Relaxed crystal structures

Mn2Fe3Ge (I41/amd), relaxed in r2SCAN:
{"group": "I4_1/amd", "origin": 2, "cell": {"a": 3.635, "c": 22.446}, "sites": [["Mn", "8e", 0, 0.25, 0.209], ["Fe", "4a", 0, 0.75, 0.125], ["Fe", "8e", 0, 0.25, 0.0432], ["Ge", "4b", 0, 0.25, 0.375]]}
